Relaxed point defects in Nd4PoTe5 (Pmc21)

Each is one defect in a periodic cell, named by the atoms that it adds and removes. Nearby atoms may have rearranged, and its site needn't be the most stable one. Unless it was free, the lattice is the bulk crystal's, which may come from another functional.

One Te vacancy (Nd24Po6Te29, charge +2), relaxed in r2SCAN+rVV10:
59
Lattice="0 12.0271 0 0 0 12.3302 13.3105 0 0" pbc="T T T"
Nd 6.636 5.242 0.176
Nd 11.113 5.238 0.176
Nd 2.217 5.153 0.289
Po 0.074 7.545 0.445
Po 4.35 7.544 0.439
Po 8.871 7.546 0.507
Te 2.219 2.259 1.53
Te 6.649 2.342 1.458
Te 11.101 2.338 1.462
Nd 6.663 9.033 2.419
Nd 11.08 9.037 2.417
Nd 2.216 9.132 2.414
Te 4.461 11.446 2.801
Te 8.858 11.435 2.764
Te 13.261 11.445 2.801
Te 2.218 5.324 3.343
Te 6.637 5.378 3.384
Te 11.107 5.372 3.389
Nd 8.875 2.978 3.724
Nd 4.46 2.947 3.757
Nd 13.289 2.946 3.759
Te 4.441 8.329 4.635
Te 13.307 8.33 4.635
Te 8.876 8.339 4.666
Te 2.219 1.414 5.635
Te 6.631 1.503 5.642
Te 11.116 1.502 5.645
Nd 8.88 11.294 5.913
Nd 0.014 11.213 5.981
Nd 4.438 11.216 5.978
Nd 2.212 6.684 6.085
Nd 6.644 6.8 6.355
Nd 11.096 6.798 6.358
Po 8.875 4.483 6.715
Po 0.044 4.491 6.809
Po 4.394 4.493 6.808
Te 6.698 9.72 7.58
Te 11.05 9.721 7.579
Te 2.218 9.352 7.79
Nd 2.22 2.746 8.579
Nd 6.671 2.933 8.608
Nd 11.071 2.924 8.608
Te 4.478 0.507 8.976
Te 13.273 0.507 8.975
Te 8.873 0.575 8.962
Te 6.611 6.743 9.566
Te 11.154 6.748 9.571
Nd 8.88 9.104 9.875
Nd 4.607 9.285 9.934
Nd 13.146 9.286 9.937
Te 8.87 3.742 10.826
Te 0.079 3.755 10.789
Te 4.352 3.757 10.79
Te 2.22 10.565 11.79
Te 6.699 10.577 11.848
Te 11.053 10.583 11.846
Nd 8.869 0.835 12.137
Nd 0 0.812 12.157
Nd 4.429 0.81 12.16

One Po vacancy (Nd24Po5Te30, charge +2), relaxed in r2SCAN+rVV10:
59
Lattice="0 12.0271 0 0 0 12.3302 13.3105 0 0" pbc="T T T"
Nd 2.325 5.116 0.12
Nd 10.984 5.114 0.132
Nd 6.659 5.239 0.212
Po 4.395 7.543 0.525
Po 8.911 7.549 0.528
Te 2.242 2.269 1.471
Te 6.658 2.303 1.455
Te 11.079 2.261 1.469
Nd 6.653 8.987 2.465
Nd 2.32 9.13 2.518
Nd 10.985 9.141 2.519
Te 4.465 11.419 2.798
Te 8.82 11.422 2.8
Te 13.302 11.416 2.769
Te 2.167 5.466 3.27
Te 11.144 5.461 3.28
Te 6.66 5.405 3.393
Nd 0.004 3.009 3.688
Nd 4.439 3.004 3.716
Nd 8.883 3.007 3.716
Te 0.001 8.352 4.615
Te 4.449 8.35 4.727
Te 8.867 8.35 4.729
Te 2.22 1.532 5.605
Te 6.658 1.543 5.606
Te 11.092 1.531 5.605
Nd 0.007 11.306 5.94
Nd 4.458 11.302 5.977
Nd 8.866 11.301 5.981
Nd 2.189 6.807 6.358
Nd 6.65 6.816 6.403
Nd 11.109 6.806 6.36
Po -0.001 4.481 6.686
Po 4.415 4.508 6.708
Po 8.898 4.509 6.714
Te 2.222 9.732 7.589
Te 6.657 9.74 7.647
Te 11.095 9.73 7.586
Nd 6.652 2.939 8.568
Nd 11.098 2.945 8.588
Nd 2.208 2.956 8.589
Te 0.004 0.595 8.969
Te 4.41 0.568 8.97
Te 8.904 0.565 8.972
Te 2.148 6.724 9.632
Te 6.668 6.68 9.582
Te 11.189 6.728 9.643
Nd 0.004 9.174 9.772
Nd 4.439 9.073 9.88
Nd 8.887 9.074 9.879
Te 4.466 3.644 10.839
Te 8.842 3.649 10.836
Te 13.304 3.712 10.873
Te 2.145 10.403 11.839
Te 11.177 10.403 11.842
Te 6.662 10.482 11.816
Nd 4.431 0.698 12.139
Nd 8.88 0.701 12.144
Nd 0.003 0.757 12.143

One Nd vacancy (Nd23Po6Te30, charge -3), relaxed in r2SCAN+rVV10:
59
Lattice="0 12.0271 0 0 0 12.3302 13.3105 0 0" pbc="T T T"
Nd 6.575 5.222 0.188
Nd 11.176 5.225 0.194
Po 0.049 7.477 0.54
Po 4.378 7.473 0.537
Po 8.871 7.533 0.512
Te 2.22 2.397 1.405
Te 6.65 2.299 1.465
Te 11.104 2.3 1.464
Nd 2.222 8.941 2.404
Nd 6.61 9.019 2.384
Nd 11.137 9.025 2.383
Te 0.011 11.412 2.773
Te 4.406 11.406 2.773
Te 8.859 11.429 2.778
Te 6.663 5.346 3.399
Te 11.082 5.354 3.401
Te 2.221 5.364 3.495
Nd 8.876 2.949 3.711
Nd 0.062 3.001 3.686
Nd 4.373 2.996 3.687
Te 4.447 8.35 4.698
Te 8.874 8.35 4.664
Te 13.298 8.352 4.697
Te 2.216 1.531 5.65
Te 6.65 1.518 5.631
Te 11.098 1.515 5.63
Nd 0.016 11.289 5.946
Nd 4.435 11.289 5.948
Nd 8.881 11.282 5.949
Nd 2.21 6.807 6.384
Nd 6.653 6.8 6.365
Nd 11.081 6.802 6.369
Po 4.465 4.477 6.704
Po 8.873 4.472 6.714
Po 13.278 4.476 6.704
Te 2.216 9.749 7.619
Te 6.643 9.723 7.623
Te 11.101 9.727 7.623
Nd 6.619 2.979 8.663
Nd 11.121 2.971 8.663
Nd 2.214 3.075 8.67
Te 0.024 0.605 8.943
Te 4.412 0.611 8.938
Te 8.866 0.596 8.952
Te 2.239 6.64 9.526
Te 6.689 6.69 9.553
Te 11.086 6.691 9.556
Nd 0.03 9.031 9.916
Nd 4.415 9.035 9.915
Nd 8.877 9.11 9.884
Te 0.002 3.721 10.856
Te 4.42 3.726 10.861
Te 8.873 3.695 10.884
Te 2.224 10.511 11.802
Te 6.649 10.548 11.784
Te 11.106 10.551 11.781
Nd 0.04 0.817 12.132
Nd 4.394 0.823 12.13
Nd 8.874 0.762 12.132

One interstitial Nd atom (Nd25Po6Te30, charge +3), loosely relaxed in r2SCAN+rVV10:
61
Lattice="0 12.0271 0 0 0 12.3302 13.3105 0 0" pbc="T T T"
Nd 2.286 5.173 0.102
Nd 11.018 5.164 0.111
Nd 6.653 5.257 0.193
Po 4.405 7.571 0.553
Po 8.892 7.567 0.555
Po 13.295 7.553 0.601
Te 6.658 2.31 1.328
Te 2.247 2.28 1.406
Te 11.067 2.273 1.406
Nd 6.653 9.054 2.424
Nd 2.319 9.31 2.398
Nd 10.98 9.316 2.394
Te 4.509 11.502 2.79
Te 8.771 11.505 2.791
Te 13.299 11.499 2.808
Te 10.655 5.146 3.383
Te 2.661 5.158 3.38
Te 6.658 5.262 3.403
Nd 13.308 6.202 3.389
Nd 13.307 2.593 3.664
Nd 4.576 2.741 3.687
Nd 8.726 2.741 3.69
Te 4.419 8.338 4.649
Te 8.892 8.335 4.648
Te 13.307 8.641 4.867
Te 2.268 1.519 5.643
Te 11.042 1.517 5.643
Te 6.651 1.448 5.716
Nd 4.451 11.231 5.994
Nd 8.875 11.23 5.991
Nd 0.005 11.465 6.131
Nd 6.649 6.811 6.348
Po 13.307 4.579 6.473
Nd 2.326 6.857 6.486
Nd 10.968 6.858 6.495
Po 4.463 4.473 6.66
Po 8.848 4.472 6.662
Te 6.658 9.718 7.644
Te 2.217 9.771 7.686
Te 11.092 9.773 7.689
Nd 2.234 3.032 8.571
Nd 6.651 2.994 8.607
Nd 11.07 3.03 8.575
Te 4.416 0.624 8.919
Te 8.888 0.625 8.916
Te 0.003 0.691 8.973
Te 6.663 6.653 9.545
Te 2.21 6.66 9.578
Te 11.118 6.657 9.585
Nd -0.001 9.075 9.867
Nd 4.46 9.058 9.902
Nd 8.849 9.055 9.904
Te 4.457 3.695 10.82
Te 8.841 3.697 10.821
Te 13.302 3.737 10.814
Te 2.195 10.524 11.75
Te 11.119 10.526 11.748
Te 6.658 10.5 11.787
Nd 4.437 0.743 12.054
Nd 8.868 0.744 12.051
Nd 13.308 0.79 12.098

Te in place of one Nd atom (Nd23Po6Te31, charge +1), relaxed in r2SCAN+rVV10:
60
Lattice="0 12.0271 0 0 0 12.3302 13.3105 0 0" pbc="T T T"
Nd 6.638 5.16 0.148
Nd 11.122 5.156 0.151
Po 8.872 7.501 0.543
Po 4.435 7.642 0.466
Po 13.287 7.67 0.466
Te 2.192 5.591 0.726
Te 2.214 2.336 1.41
Te 6.699 2.259 1.425
Te 11.054 2.258 1.428
Nd 2.22 9.26 2.428
Nd 6.689 9.011 2.517
Nd 11.048 9.028 2.519
Te 8.862 11.391 2.794
Te 4.473 11.479 2.769
Te 13.259 11.486 2.767
Te 6.596 5.34 3.352
Te 11.143 5.343 3.354
Te 2.21 5.221 3.561
Nd 4.459 2.837 3.675
Nd 13.278 2.844 3.676
Nd 8.875 2.981 3.7
Te 8.871 8.313 4.724
Te 0.044 8.351 4.656
Te 4.389 8.35 4.664
Te 2.215 1.495 5.625
Te 6.673 1.52 5.637
Te 11.067 1.515 5.641
Nd 4.462 11.29 5.948
Nd 13.299 11.288 5.943
Nd 8.876 11.271 5.978
Nd 6.623 6.775 6.35
Nd 11.109 6.776 6.351
Nd 2.208 6.883 6.476
Po 0.051 4.486 6.649
Po 4.381 4.49 6.649
Po 8.874 4.483 6.69
Te 6.655 9.702 7.608
Te 11.092 9.706 7.602
Te 2.217 9.806 7.605
Nd 2.22 2.988 8.636
Nd 6.631 2.991 8.618
Nd 11.103 2.976 8.623
Te 4.452 0.597 8.935
Te 13.294 0.598 8.936
Te 8.872 0.548 8.987
Te 6.651 6.647 9.538
Te 11.125 6.647 9.539
Te 2.224 6.708 9.593
Nd 0.032 9.098 9.788
Nd 4.409 9.099 9.797
Nd 8.878 9.016 9.872
Te 0.053 3.727 10.839
Te 4.391 3.729 10.846
Te 8.874 3.64 10.858
Te 2.223 10.569 11.749
Te 6.577 10.379 11.835
Te 11.17 10.375 11.828
Nd 8.879 0.667 12.135
Nd 0.005 0.788 12.083
Nd 4.429 0.802 12.088

Te in place of one Nd atom (Nd23Po6Te31, charge -1), relaxed in r2SCAN+rVV10:
60
Lattice="0 12.0271 0 0 0 12.3302 13.3105 0 0" pbc="T T T"
Nd 6.53 5.196 0.242
Nd 11.167 5.235 0.178
Po 8.846 7.504 0.515
Po 4.435 7.68 0.504
Po 0.057 7.501 0.563
Te 3.206 4.922 0.953
Te 6.638 2.276 1.447
Te 11.053 2.305 1.413
Te 2.171 2.184 1.48
Nd 11.106 9.034 2.364
Nd 2.163 9.115 2.402
Nd 6.688 9.046 2.465
Te 13.275 11.482 2.739
Te 4.449 11.412 2.757
Te 8.882 11.436 2.768
Te 11.075 5.328 3.391
Te 6.682 5.381 3.422
Te 2.04 5.279 3.58
Nd 13.242 2.867 3.687
Nd 4.414 3.042 3.662
Nd 8.86 2.955 3.691
Te 4.402 8.338 4.666
Te 8.885 8.355 4.684
Te 13.307 8.377 4.674
Te 2.206 1.522 5.618
Te 6.635 1.527 5.608
Te 11.058 1.528 5.648
Nd 4.423 11.299 5.926
Nd 13.295 11.298 5.941
Nd 8.871 11.288 5.951
Nd 11.084 6.815 6.343
Nd 6.636 6.812 6.369
Nd 2.212 6.888 6.448
Po 0.002 4.509 6.641
Po 4.431 4.498 6.696
Po 8.874 4.491 6.683
Te 6.639 9.738 7.606
Te 11.086 9.721 7.621
Te 2.186 9.806 7.62
Nd 2.158 3.031 8.607
Nd 6.66 2.996 8.591
Nd 11.094 3.036 8.66
Te 4.425 0.621 8.92
Te 8.863 0.615 8.931
Te 13.279 0.623 8.888
Te 11.077 6.645 9.529
Te 2.24 6.656 9.538
Te 6.632 6.675 9.557
Nd 4.395 9.08 9.806
Nd 0.001 8.999 9.906
Nd 8.859 9.052 9.866
Te 4.383 3.621 10.792
Te 0.023 3.728 10.855
Te 8.827 3.708 10.878
Te 2.187 10.547 11.754
Te 6.629 10.478 11.783
Te 11.062 10.517 11.752
Nd 13.247 0.791 12.026
Nd 4.428 0.726 12.094
Nd 8.849 0.747 12.096

Po in place of one Nd atom (Nd23Po7Te30, charge +1), relaxed in r2SCAN+rVV10:
60
Lattice="0 12.0271 0 0 0 12.3302 13.3105 0 0" pbc="T T T"
Nd 6.636 5.18 0.152
Nd 11.122 5.177 0.154
Po 2.195 5.448 0.54
Po 8.871 7.509 0.534
Po 4.426 7.623 0.475
Po 13.303 7.646 0.471
Te 2.213 2.318 1.417
Te 6.69 2.277 1.427
Te 11.066 2.277 1.43
Nd 2.221 9.236 2.435
Nd 6.686 9.022 2.497
Nd 11.053 9.035 2.5
Te 8.862 11.406 2.784
Te 4.467 11.483 2.77
Te 13.263 11.486 2.769
Te 6.607 5.353 3.352
Te 11.132 5.361 3.35
Te 2.215 5.264 3.507
Nd 4.456 2.871 3.682
Nd 13.284 2.883 3.684
Nd 8.877 2.986 3.695
Te 8.872 8.33 4.716
Te 0.039 8.359 4.663
Te 4.396 8.36 4.67
Te 2.214 1.498 5.615
Te 6.667 1.533 5.633
Te 11.075 1.53 5.636
Nd 13.299 11.292 5.946
Nd 4.462 11.295 5.952
Nd 8.877 11.287 5.968
Nd 6.626 6.79 6.346
Nd 11.106 6.79 6.346
Nd 2.208 6.872 6.455
Po 0.038 4.493 6.66
Po 4.393 4.496 6.658
Po 8.874 4.496 6.677
Te 6.662 9.712 7.609
Te 11.087 9.714 7.602
Te 2.217 9.797 7.617
Nd 2.219 2.975 8.605
Nd 6.645 3.015 8.605
Nd 11.089 2.997 8.61
Te 4.463 0.618 8.933
Te 13.283 0.615 8.937
Te 8.872 0.58 8.967
Te 6.654 6.646 9.531
Te 11.125 6.646 9.531
Te 2.226 6.712 9.602
Nd 0.017 9.1 9.808
Nd 4.425 9.103 9.818
Nd 8.88 9.022 9.87
Te 0.072 3.705 10.838
Te 4.371 3.708 10.848
Te 8.874 3.662 10.856
Te 6.613 10.423 11.819
Te 11.139 10.419 11.816
Te 2.223 10.568 11.757
Nd 8.881 0.696 12.122
Nd 4.44 0.783 12.091
Nd 13.305 0.768 12.087

Po in place of one Nd atom (Nd23Po7Te30, charge -1), relaxed in r2SCAN+rVV10:
60
Lattice="0 12.0271 0 0 0 12.3302 13.3105 0 0" pbc="T T T"
Nd 6.549 5.212 0.227
Nd 11.171 5.239 0.171
Po 8.854 7.515 0.507
Po 4.468 7.728 0.482
Po 0.052 7.516 0.557
Po 3.168 4.972 0.914
Te 6.639 2.292 1.437
Te 11.052 2.312 1.41
Te 2.161 2.169 1.48
Nd 11.104 9.039 2.365
Nd 2.164 9.126 2.391
Nd 6.698 9.058 2.466
Te 13.267 11.477 2.736
Te 4.453 11.42 2.754
Te 8.882 11.446 2.764
Te 11.073 5.336 3.386
Te 6.682 5.384 3.411
Te 2.039 5.267 3.626
Nd 13.237 2.871 3.687
Nd 4.413 3.034 3.663
Nd 8.858 2.962 3.686
Te 4.397 8.335 4.653
Te 0.002 8.379 4.67
Te 8.888 8.359 4.683
Te 2.204 1.517 5.614
Te 6.636 1.526 5.6
Te 11.057 1.534 5.645
Nd 4.421 11.298 5.918
Nd 8.874 11.294 5.946
Nd 13.291 11.299 5.934
Nd 11.089 6.817 6.338
Nd 6.633 6.813 6.36
Nd 2.211 6.891 6.454
Po 4.433 4.497 6.692
Po 8.874 4.497 6.675
Po 13.307 4.507 6.65
Te 6.642 9.741 7.591
Te 11.086 9.722 7.614
Te 2.182 9.814 7.612
Nd 2.16 3.022 8.595
Nd 6.669 2.994 8.578
Nd 11.093 3.042 8.656
Te 4.427 0.614 8.915
Te 8.866 0.614 8.928
Te 13.272 0.628 8.884
Te 2.25 6.675 9.543
Te 6.634 6.687 9.549
Te 11.077 6.653 9.525
Nd 4.398 9.106 9.79
Nd 0.002 9.009 9.899
Nd 8.859 9.061 9.857
Te 4.398 3.624 10.762
Te 0.027 3.726 10.848
Te 8.831 3.715 10.869
Te 11.06 10.521 11.748
Te 2.184 10.559 11.744
Te 6.635 10.497 11.775
Nd 13.244 0.792 12.024
Nd 4.427 0.736 12.091
Nd 8.851 0.756 12.092

Nd in place of one Te atom (Nd25Po6Te29, charge +1), loosely relaxed in r2SCAN+rVV10:
60
Lattice="0 12.0271 0 0 0 12.3302 13.3105 0 0" pbc="T T T"
Nd 2.225 5.201 0.229
Nd 6.653 5.269 0.216
Nd 11.107 5.285 0.211
Po 8.875 7.577 0.516
Po 0.124 7.701 0.492
Po 4.334 7.685 0.506
Te 2.214 2.285 1.501
Te 6.734 2.358 1.531
Te 11.008 2.375 1.513
Nd 11.097 9.048 2.451
Nd 6.643 9.056 2.453
Nd 2.216 8.938 2.661
Te 0.057 11.382 2.754
Te 4.362 11.389 2.755
Te 8.876 11.427 2.757
Te 2.22 5.397 3.395
Te 6.619 5.42 3.381
Te 11.139 5.426 3.38
Nd 0.012 2.986 3.75
Nd 4.426 2.985 3.751
Nd 8.88 3.029 3.781
Te 8.875 8.341 4.649
Te 4.458 8.341 4.76
Te 13.298 8.347 4.76
Te 6.626 1.501 5.646
Te 11.118 1.505 5.64
Te 2.215 1.512 5.677
Nd 8.875 11.287 5.898
Nd 0.018 11.291 5.97
Nd 4.418 11.284 5.978
Nd 6.691 6.772 6.337
Nd 11.051 6.779 6.338
Nd 2.214 6.757 6.409
Po 8.875 4.444 6.725
Po 4.452 4.473 6.738
Po 13.3 4.476 6.733
Te 6.697 9.713 7.574
Te 11.046 9.721 7.572
Te 2.206 9.689 7.697
Nd 6.673 2.946 8.65
Nd 2.219 2.987 8.655
Nd 11.078 2.971 8.65
Te 8.884 0.582 8.933
Te 0.076 0.518 9.102
Te 4.365 0.532 9.082
Te 6.82 6.545 9.521
Te 10.939 6.562 9.52
Te 2.224 6.636 9.591
Nd 13.037 8.769 9.74
Nd 4.728 8.726 9.755
Nd 8.881 9.146 9.888
Nd 2.232 10.778 10.736
Te 8.879 3.632 10.927
Te 4.46 3.745 10.871
Te 13.294 3.747 10.865
Te 6.584 10.501 11.759
Te 11.141 10.499 11.772
Nd 8.866 0.681 12.127
Nd 4.584 0.929 12.274
Nd 13.161 0.926 12.278

Nd in place of one Te atom (Nd25Po6Te29, charge +3), loosely relaxed in r2SCAN+rVV10:
60
Lattice="0 12.0271 0 0 0 12.3302 13.3105 0 0" pbc="T T T"
Nd 6.622 5.292 0.181
Nd 11.147 5.277 0.184
Nd 2.227 5.036 0.426
Po 0.173 7.524 0.398
Po 4.286 7.534 0.43
Po 8.886 7.551 0.518
Te 6.62 2.4 1.425
Te 11.108 2.392 1.428
Te 2.224 2.154 1.571
Nd 6.694 9.086 2.402
Nd 11.056 9.095 2.404
Nd 2.218 9.266 2.386
Te 4.53 11.51 2.799
Te 8.865 11.512 2.781
Te 13.208 11.509 2.792
Te 2.198 5.183 3.392
Te 6.612 5.377 3.41
Te 11.134 5.371 3.405
Nd 13.275 2.916 3.738
Nd 8.868 3.003 3.7
Nd 4.462 2.932 3.761
Te 4.46 8.383 4.572
Te 13.296 8.387 4.574
Te 8.873 8.365 4.654
Te 2.217 1.308 5.602
Te 6.628 1.556 5.663
Te 11.112 1.553 5.652
Nd 2.229 6.78 5.9
Nd 8.874 11.324 5.914
Nd 4.523 11.237 5.953
Nd 13.22 11.24 5.954
Nd 6.625 6.82 6.348
Nd 11.129 6.813 6.339
Po 8.877 4.523 6.703
Po 0.145 4.539 6.874
Po 4.272 4.556 6.911
Te 6.725 9.717 7.591
Te 11.025 9.714 7.587
Te 2.211 9.011 8.056
Nd 2.241 2.389 8.521
Nd 6.697 3.007 8.623
Nd 11.068 2.993 8.618
Te 4.592 0.458 8.98
Te 13.176 0.463 8.969
Te 8.877 0.651 8.951
Nd 2.103 5.974 9.295
Te 6.569 6.735 9.571
Te 11.233 6.739 9.566
Nd 8.878 9.111 9.9
Nd 4.682 9.336 10.014
Nd 13.074 9.366 10.016
Te 4.25 3.809 10.744
Te 0.175 3.77 10.778
Te 8.874 3.817 10.822
Te 2.22 10.629 11.773
Te 6.749 10.627 11.88
Te 10.991 10.628 11.88
Nd 8.866 0.911 12.126
Nd 4.435 0.833 12.17
Nd 13.301 0.829 12.173

Nd in place of one Te atom (Nd25Po6Te29, charge +5), relaxed in r2SCAN+rVV10:
60
Lattice="0 12.0271 0 0 0 12.3302 13.3105 0 0" pbc="T T T"
Nd 6.617 5.255 0.229
Nd 11.051 5.271 0.162
Po 4.203 7.499 0.261
Nd 2.059 5.063 0.352
Po 0.032 7.536 0.479
Po 8.81 7.569 0.498
Te 6.642 2.358 1.465
Te 11.087 2.395 1.465
Te 2.168 2.191 1.559
Nd 6.667 9.064 2.449
Nd 11.048 9.056 2.404
Nd 2.155 9.214 2.385
Te 4.462 11.465 2.831
Te 8.849 11.467 2.783
Te 13.201 11.492 2.783
Te 2.249 5.258 3.302
Te 6.55 5.409 3.375
Te 11.084 5.416 3.386
Nd 4.443 2.89 3.708
Nd 8.853 3.035 3.722
Nd 13.249 2.974 3.757
Te 4.357 8.353 4.596
Te 8.87 8.364 4.651
Te 13.273 8.412 4.651
Te 2.211 1.381 5.615
Te 6.614 1.521 5.628
Te 11.066 1.56 5.632
Nd 2.061 6.63 5.905
Nd 8.881 11.317 5.904
Nd 13.206 11.314 5.926
Nd 4.476 11.231 5.965
Nd 6.634 6.862 6.233
Nd 11.062 6.81 6.358
Po 8.81 4.514 6.727
Po 0.001 4.482 6.83
Po 4.346 4.505 6.826
Te 6.724 9.746 7.564
Te 11.065 9.728 7.566
Te 2.37 8.806 8.11
Nd 2.089 2.605 8.54
Nd 6.691 2.852 8.58
Nd 11.017 2.909 8.597
Te 13.247 0.412 8.963
Te 4.445 0.544 8.952
Te 8.874 0.556 8.986
Nd 3.796 6.243 9.446
Te 6.677 6.848 9.56
Te 11.083 6.771 9.577
Nd 8.943 9.223 9.887
Nd 13.106 9.239 9.983
Nd 4.728 9.654 10.009
Te 0.028 3.777 10.727
Te 8.793 3.79 10.799
Te 4.295 3.624 10.88
Te 2.187 10.615 11.79
Te 11.041 10.609 11.87
Te 6.787 10.63 11.962
Nd 13.269 0.835 12.148
Nd 8.897 0.907 12.165
Nd 4.408 0.764 12.279

Nd in place of one Te atom (Nd25Po6Te29, charge +4, atomic moments summing to 0.5 μB), relaxed in r2SCAN+rVV10:
60
Lattice="0 12.0271 0 0 0 12.3302 13.3105 0 0" pbc="T T T"
Nd 6.618 5.288 0.174
Nd 11.138 5.277 0.173
Nd 2.221 5.044 0.435
Po 0.165 7.524 0.397
Po 4.271 7.527 0.403
Po 8.878 7.545 0.502
Te 6.629 2.401 1.432
Te 11.107 2.391 1.434
Te 2.224 2.154 1.576
Nd 6.701 9.08 2.404
Nd 11.053 9.077 2.402
Nd 2.225 9.26 2.379
Te 4.532 11.5 2.799
Te 8.858 11.498 2.777
Te 13.199 11.494 2.806
Te 2.203 5.201 3.384
Te 6.593 5.394 3.397
Te 11.151 5.381 3.398
Nd 13.278 2.909 3.746
Nd 8.871 3.024 3.708
Nd 4.462 2.93 3.762
Te 4.454 8.386 4.582
Te 13.302 8.382 4.579
Te 8.879 8.361 4.657
Te 2.219 1.321 5.605
Te 6.637 1.568 5.658
Te 11.112 1.557 5.653
Nd 2.221 6.761 5.902
Nd 8.878 11.326 5.913
Nd 4.526 11.247 5.954
Nd 13.238 11.236 5.965
Nd 6.623 6.822 6.339
Nd 11.125 6.813 6.33
Po 8.876 4.532 6.705
Po 0.149 4.534 6.906
Po 4.276 4.554 6.924
Te 6.728 9.718 7.58
Te 11.019 9.711 7.575
Te 2.209 9.057 8.018
Nd 2.226 2.403 8.538
Nd 6.697 2.987 8.612
Nd 11.048 2.968 8.607
Te 4.582 0.455 8.98
Te 13.165 0.463 8.978
Te 8.871 0.621 8.959
Nd 2.109 6.026 9.341
Te 6.567 6.744 9.567
Te 11.276 6.736 9.564
Nd 8.884 9.113 9.891
Nd 4.688 9.344 9.997
Nd 13.07 9.375 10.007
Te 4.25 3.799 10.747
Te 0.165 3.751 10.771
Te 8.875 3.82 10.816
Te 2.226 10.629 11.774
Te 6.756 10.616 11.882
Te 10.991 10.626 11.888
Nd 8.864 0.912 12.134
Nd 4.439 0.828 12.173
Nd 13.303 0.816 12.185

Nd in place of one Po atom (Nd25Po5Te30, charge +3, atomic moments summing to 0.7 μB), loosely relaxed in r2SCAN+rVV10:
60
Lattice="0 12.0271 0 0 0 12.3302 13.3105 0 0" pbc="T T T"
Nd 6.676 5.31 0.177
Po 4.346 7.57 0.558
Po 8.985 7.577 0.578
Te 6.648 2.36 1.331
Te 2.268 2.291 1.399
Te 11.05 2.286 1.398
Nd 13.26 6.693 2.389
Nd 6.657 8.998 2.424
Nd 2.403 9.448 2.432
Nd 10.905 9.51 2.421
Te 4.578 11.54 2.785
Te 0.017 11.562 2.801
Te 8.697 11.56 2.781
Te 2.309 5.232 3.352
Te 10.985 5.181 3.4
Te 6.659 5.351 3.376
Nd -0.001 2.768 3.689
Nd 4.517 2.869 3.681
Nd 8.774 2.86 3.679
Te 4.408 8.337 4.648
Te 8.922 8.345 4.641
Te 13.306 8.527 4.703
Te 2.268 1.519 5.61
Te 6.653 1.487 5.637
Te 11.044 1.507 5.604
Nd 4.46 11.251 5.98
Nd 8.864 11.251 5.984
Nd 0.009 11.421 6.049
Nd 6.662 6.837 6.342
Nd 2.223 6.816 6.386
Nd 11.073 6.816 6.396
Po -0.001 4.486 6.615
Po 4.439 4.512 6.64
Po 8.875 4.502 6.645
Te 2.2 9.732 7.619
Te 6.659 9.731 7.634
Te 11.113 9.733 7.618
Nd 2.222 2.997 8.55
Nd 6.652 2.957 8.521
Nd 11.09 2.984 8.551
Te 4.407 0.589 8.915
Te 8.896 0.587 8.918
Te 0.007 0.642 8.961
Te 6.669 6.677 9.544
Te 2.186 6.685 9.553
Te 11.149 6.681 9.561
Nd 0.003 9.086 9.822
Nd 4.45 9.058 9.872
Nd 8.876 9.053 9.877
Te -0.001 3.723 10.825
Te 4.508 3.671 10.772
Te 8.81 3.678 10.765
Te 2.163 10.47 11.765
Te 6.663 10.478 11.792
Te 11.156 10.487 11.757
Nd 4.445 0.726 12.05
Nd 8.862 0.738 12.052
Nd 0.001 0.794 12.1
Nd 2.358 5.126 12.31
Nd 10.962 5.123 12.319

Nd in place of one Po atom (Nd25Po5Te30, charge +5), loosely relaxed in r2SCAN+rVV10:
60
Lattice="0 12.0271 0 0 0 12.3302 13.3105 0 0" pbc="T T T"
Nd 6.666 5.329 0.193
Po 4.283 7.554 0.596
Po 9.057 7.564 0.614
Te 2.3 2.247 1.444
Te 6.647 2.379 1.361
Te 11.021 2.222 1.45
Nd 13.259 6.777 2.231
Nd 6.651 8.939 2.477
Nd 2.456 9.56 2.51
Nd 10.84 9.62 2.513
Te 4.66 11.548 2.827
Te 0.014 11.565 2.84
Te 8.597 11.566 2.831
Te 2.213 5.271 3.319
Te 11.078 5.212 3.361
Te 6.664 5.381 3.384
Nd 0.008 2.769 3.708
Nd 4.517 2.891 3.716
Nd 8.783 2.879 3.716
Te 4.397 8.319 4.684
Te 8.928 8.328 4.681
Te 13.297 8.48 4.651
Te 2.273 1.507 5.625
Te 6.646 1.489 5.641
Te 11.037 1.491 5.614
Nd 4.47 11.236 6.023
Nd 8.847 11.238 6.029
Nd 0.007 11.411 6.074
Nd 2.206 6.793 6.409
Nd 6.654 6.828 6.376
Nd 11.085 6.793 6.425
Po 13.308 4.465 6.643
Po 4.43 4.509 6.669
Po 8.883 4.502 6.677
Te 2.201 9.713 7.613
Te 11.112 9.716 7.615
Te 6.655 9.717 7.665
Nd 6.647 2.885 8.496
Nd 2.217 2.967 8.568
Nd 11.093 2.951 8.563
Te 4.393 0.54 8.954
Te 8.921 0.542 8.955
Te 0.01 0.623 9.005
Te 2.161 6.671 9.611
Te 6.667 6.691 9.583
Te 11.174 6.681 9.637
Nd 0.002 9.124 9.781
Nd 4.438 9.043 9.9
Nd 8.888 9.045 9.904
Te 8.752 3.627 10.748
Te 4.56 3.619 10.759
Te 13.302 3.743 10.893
Te 2.127 10.425 11.816
Te 6.661 10.421 11.838
Te 11.191 10.437 11.816
Nd 4.461 0.687 12.083
Nd 8.843 0.698 12.088
Nd 0.006 0.791 12.144
Nd 2.467 5.016 12.299
Nd 10.84 4.992 12.317
